Relaxed structures from a DFT study of a free-standing (101) film of 10 cation layers cut from polar orthorhombic (Pca21) ZrO2; polar axis c, bare, faces named by its polarization as cut

They can include metastable forms, forms that only their symmetry keeps from distorting, and reference structures, such as a clean host or a free molecule. Many lattices were held, and may come from another functional. Learned potentials proposed many of the starting structures, and made any amorphous part.

A film (40 O and 20 Zr atoms), relaxed in r2SCAN+rVV10:
60
Lattice="5.0622 0 0 0 7.3253 0 0 0 31.6" pbc="T T F"
O 1.995 5.847 6.984
O 4.59 2.873 7.251
O 1.989 2.01 7.735
Zr 1.001 4.123 7.741
Zr 1.108 0.096 7.754
O 4.778 5.747 7.843
Zr 3.625 2.336 8.933
O 4.648 0.585 9.103
O 2.451 4.218 9.248
O 2.13 7.167 9.464
O 5.016 3.855 9.648
Zr 3.768 5.863 9.559
O 2.68 2.177 10.928
O 5.022 6.123 11.109
Zr 1.408 3.792 11.218
Zr 1.375 0.301 11.384
O 2.544 5.568 11.501
O 0.244 1.957 11.555
O 2.698 0.424 12.927
O 0.107 4.117 12.853
Zr 3.951 2.077 13.059
Zr 3.935 5.729 13.062
O 2.612 3.625 13.197
O 0.156 0.041 13.295
O 0.092 2.248 14.724
O 2.617 5.822 14.679
Zr 1.421 0.164 14.929
Zr 1.391 3.863 14.873
O 2.623 1.833 15.106
O 0.088 5.464 15.075
O 0.093 0.311 16.499
O 2.619 4.007 16.531
Zr 3.953 1.98 16.675
Zr 3.923 5.61 16.734
O 0.085 3.65 16.927
O 2.624 7.225 16.882
O 2.691 2.106 18.309
O 0.087 5.847 18.408
Zr 1.424 0.072 18.549
Zr 1.407 3.744 18.542
O 0.171 1.724 18.675
O 2.644 5.355 18.75
O 2.783 0.19 20.05
O 0.014 3.903 20.102
Zr 3.911 1.851 20.216
Zr 3.945 5.684 20.384
O 2.491 3.347 20.493
O 0.158 7.296 20.672
Zr 1.241 3.609 22.043
O 2.489 5.616 21.954
O 4.666 2.304 22.136
O 4.986 5.256 22.354
O 2.119 1.563 22.501
Zr 1.099 7.138 22.669
Zr 3.643 2.052 23.846
O 2.252 3.726 23.759
O 4.522 0.136 23.864
Zr 3.537 5.351 23.861
O 2.063 6.6 24.35
O 4.533 3.625 24.616

A film (40 O and 20 Zr atoms), relaxed in r2SCAN+rVV10:
60
Lattice="5.0622 0 0 0 7.3253 0 0 0 30.8" pbc="T T F"
O 4.814 3.014 7.034
O 2.608 5.922 7.004
O 0.162 5.808 7.21
Zr 1.422 0.185 7.44
Zr 1.326 4.13 7.471
O 2.246 2.106 7.554
O 4.677 0.595 8.343
Zr 3.952 2.442 8.797
Zr 3.928 5.935 8.779
O 2.665 4.239 9.106
O 0.154 4.162 9.232
O 2.147 7.114 9.221
O 2.664 2.091 10.606
O 4.638 6.528 10.651
O 0.137 1.982 10.75
Zr 1.426 3.804 10.917
Zr 1.382 0.314 11.074
O 2.102 5.643 11.515
O 4.632 4.128 11.975
Zr 3.935 2.158 12.454
Zr 3.934 5.937 12.586
O 2.66 0.475 12.759
O 2.1 3.225 12.836
O 0.128 0.34 12.867
O 4.62 2.718 14.306
O 2.66 5.61 14.28
O 0.129 5.481 14.407
Zr 1.404 0.007 14.557
Zr 1.396 3.797 14.672
O 2.08 1.822 15.185
O 4.61 0.309 15.61
Zr 3.927 5.66 16.125
Zr 3.934 2.124 16.24
O 2.66 3.975 16.39
O 0.128 3.846 16.518
O 2.09 6.739 16.491
O 2.659 1.791 17.931
O 0.129 1.656 18.037
O 4.632 6.232 17.961
Zr 1.402 3.52 18.211
Zr 1.403 7.299 18.343
O 2.102 5.329 18.821
O 4.631 3.814 19.28
Zr 3.914 1.818 19.723
Zr 3.957 5.654 19.881
O 2.669 0.149 20.046
O 2.105 2.928 20.146
O 0.133 0.04 20.192
O 4.677 2.343 21.576
O 2.685 5.292 21.565
O 0.134 5.216 21.692
Zr 1.396 3.519 22.017
Zr 1.421 7.013 22.001
O 2.146 1.534 22.452
O 4.772 0.023 23.24
Zr 3.857 5.325 23.327
Zr 3.952 1.946 23.358
O 2.692 3.647 23.586
O 0.075 3.533 23.796
O 2.28 6.438 23.763
